Relaxed structures from a DFT study of the aqueous cleavage of the Si-N bond of Si(OH)3-N(SiH3)2 (a cluster model of silicon nitride) by two HF; 3 further explicit waters, its parts already together

They can include metastable forms and fragments. Learned potentials proposed many of the starting structures.

The reactants' complex (2 F, 17 H, 1 N, 6 O and 3 Si atoms, singlet), relaxed in B3LYP-D4 in a continuum of water:
29
pbc="F F F"
O -0.252 -1.072 -1.218
Si -0.858 0.151 -0.332
O -0.062 1.563 -0.489
O -0.753 -0.2 1.298
N -2.481 0.332 -0.842
Si -3.141 -0.674 -2.115
Si -3.521 1.541 -0.122
F 2.257 -1.72 -0.945
F 3.636 0.12 -1.193
O 1.632 0.006 2.39
O 2.463 1.692 0.614
O 2.558 -2.205 1.619
H 0.702 -1.336 -1.121
H 0.832 1.683 -0.089
H -1.199 -1.002 1.612
H -4.543 -0.224 -2.311
H -2.403 -0.51 -3.389
H -3.147 -2.108 -1.74
H -4.743 0.912 0.437
H -2.775 2.215 0.964
H -3.94 2.548 -1.129
H 3.015 -0.725 -1.101
H 3.014 1.211 -0.05
H 2.067 -0.911 2.124
H 0.675 -0.059 2.078
H 2.05 0.709 1.782
H 2.927 2.516 0.828
H 3.499 -2.341 1.81
H 2.49 -2.11 0.632

The products' complex (2 F, 17 H, 1 N, 6 O and 3 Si atoms, singlet), relaxed in B3LYP-D4 in a continuum of water:
29
pbc="F F F"
O 0.131 1.63 -0.143
Si -0.859 1.577 -1.438
O -2.33 2.084 -0.997
O -0.831 0.148 -2.201
N 2.637 0.406 -0.22
Si 2.574 -0.832 -1.463
Si 2.954 0.065 1.473
F -1.993 -1.751 -0.806
F -0.313 2.635 -2.521
O -0.82 -1.906 1.227
O -0.817 0.484 2.178
O -3.908 0.077 -0.212
H 1.029 1.195 -0.2
H -2.975 1.394 -0.67
H -1.226 -0.632 -1.732
H 2.261 -0.174 -2.751
H 3.863 -1.561 -1.597
H 1.522 -1.801 -1.086
H 2.481 1.203 2.294
H 4.399 -0.151 1.739
H 2.207 -1.168 1.811
H -1.401 -1.858 0.237
H 3.133 1.244 -0.544
H -0.842 -0.975 1.655
H -1.714 0.801 2.369
H -0.515 1.007 1.398
H -1.264 -2.52 1.836
H -3.309 -0.687 -0.377
H -4.075 0.067 0.743

An intermediate (2 F, 17 H, 1 N, 6 O and 3 Si atoms, singlet), relaxed in B3LYP-D4 in a continuum of water:
29
pbc="F F F"
O -1.479 1.033 0.114
Si -0.279 0.647 1.227
O 0.061 -0.897 0.191
O -0.611 -0.428 2.451
N 1.354 1.18 0.932
Si 2.689 0.064 0.851
Si 1.686 2.89 0.897
F -0.67 2.018 2.18
F -3.311 -2.226 -1.554
O -2.23 -0.187 -2.135
O 0.461 -0.67 -2.459
O -1.573 -2.908 0.405
H -1.95 1.857 0.31
H 0.236 -0.781 -0.782
H -0.881 -0.005 3.279
H 2.516 -1.059 1.803
H 2.912 -0.496 -0.506
H 3.917 0.807 1.233
H 0.593 3.625 0.217
H 1.899 3.485 2.241
H 2.934 3.098 0.117
H -2.838 -1.318 -1.826
H -2.244 -2.772 -0.302
H -1.336 -0.408 -2.482
H -2.022 0.289 -1.283
H 1.018 0.07 -2.749
H 0.854 -1.462 -2.86
H -0.562 -1.692 0.294
H -1.147 -3.755 0.197

An intermediate (2 F, 17 H, 1 N, 6 O and 3 Si atoms, singlet), relaxed in B3LYP-D4 in a continuum of water:
29
pbc="F F F"
O -0.665 -0.441 -0.408
Si 0.874 0.402 -0.202
O 0.257 1.7 -1.135
O 0.637 0.358 1.463
N 1.804 -0.86 -0.985
Si 1.173 -2.482 -1.018
Si 3.388 -0.503 -1.614
F 2.312 1.359 0.029
F -2.019 2.429 -1.48
O -3.634 1.898 0.659
O -1.209 -0.526 3.225
O -2.656 -0.452 1.103
H -0.991 -0.461 -1.319
H -3.07 2.187 -0.093
H 1.362 0.772 1.954
H 0.657 -2.91 0.305
H 0.107 -2.69 -2.031
H 2.293 -3.394 -1.37
H 4.446 -0.404 -0.575
H 3.777 -1.614 -2.522
H 3.394 0.742 -2.42
H 0.875 2.436 -1.262
H -1.066 2.103 -1.336
H -3.464 2.538 1.369
H -3.077 0.473 1.005
H -0.444 -0.265 2.649
H -1.011 -1.425 3.532
H -1.828 -0.454 0.45
H -2.225 -0.513 2.026

An intermediate (2 F, 17 H, 1 N, 6 O and 3 Si atoms, singlet), relaxed in B3LYP-D4 in a continuum of water:
29
pbc="F F F"
O 0.499 1.564 -0.903
Si 0.5 0.579 0.422
O -1.236 0.989 0.801
O 0.313 -1.034 0.347
N 2.441 0.315 0.057
Si 3.307 1.848 -0.378
Si 2.735 -1.042 -1.116
F -1.781 -2.323 0.941
F 0.92 1.193 1.874
O -2.38 -0.458 2.594
O -2.874 0.794 -1.145
O -3.357 -1.835 -1.042
H -0.29 2.089 -1.1
H -1.914 0.931 0.027
H -0.55 -1.516 0.56
H 2.719 2.974 0.369
H 4.72 1.651 0.015
H 3.207 2.019 -1.84
H 2.748 -2.32 -0.385
H 4.077 -0.785 -1.695
H 1.722 -0.973 -2.182
H -2.204 -1.286 2.056
H 2.822 -0.003 0.959
H -1.893 -0.572 3.424
H -3.703 1.27 -0.984
H -3.115 -0.175 -1.167
H -1.666 0.505 1.593
H -2.747 -2.084 -0.288
H -3.019 -2.312 -1.815

An intermediate (2 F, 17 H, 1 N, 6 O and 3 Si atoms, singlet), relaxed in B3LYP-D4 in a continuum of water:
29
pbc="F F F"
O 1.626 1.284 0.557
Si 0.121 1.154 1.281
O -0.933 2.44 1.297
O -0.396 -0.374 1.715
N -0.585 0.792 -0.548
Si -2.39 0.839 -0.636
Si 0.199 1.804 -1.83
F 0.731 1.496 2.831
F 2.675 -2.592 1.632
O 0.201 -1.867 -1.538
O 2.54 -1.19 -0.355
O -1.345 -2.679 0.517
H 2.332 1.612 1.136
H -0.948 2.952 2.118
H -1.024 -1.889 1.011
H -2.776 -0.081 -1.729
H -2.793 2.217 -0.976
H -2.977 0.39 0.638
H 1.449 1.156 -2.26
H 0.398 3.172 -1.322
H -0.755 1.836 -2.966
H -0.391 -2.341 -0.901
H 2.61 -2.008 0.811
H -0.056 -2.144 -2.429
H -0.304 -0.179 -0.795
H 2.306 -0.28 -0.06
H 1.751 -1.486 -0.874
H -0.231 -0.593 2.644
H -1.036 -3.442 1.029
